Relaxed structures: Sc2S2Te

In Sc2S2Te, every Sc atom was replaced by Y, La or Lu. Each began in the structure of Sc2S2Te, and the atoms and the lattice relaxed within its symmetry.

Lu2S2Te (Immm), held on the lattice of Sc2S2Te, relaxed in HSE06 (VASP):
{"group": "Immm", "cell": {"a": 3.907, "b": 5.091, "c": 12.633}, "sites": [["Lu", "4i", 0, 0, 0.1695], ["S", "4j", 0, 0.5, 0.1901], ["Te", "2b", 0, 0.5, 0.5]]}

Lu2S2Te (Immm), held on the lattice of Sc2S2Te, relaxed in PBEsol (VASP):
{"group": "Immm", "cell": {"a": 3.857, "b": 5.056, "c": 12.4}, "sites": [["Lu", "4i", 0, 0, 0.1721], ["S", "4j", 0, 0.5, 0.1855], ["Te", "2b", 0, 0.5, 0.5]]}

Lu2S2Te (Immm), held on the lattice of Sc2S2Te, relaxed in r2SCAN (VASP):
{"group": "Immm", "cell": {"a": 3.919, "b": 5.1, "c": 12.637}, "sites": [["Lu", "4i", 0, 0, 0.1697], ["S", "4j", 0, 0.5, 0.1905], ["Te", "2b", 0, 0.5, 0.5]]}
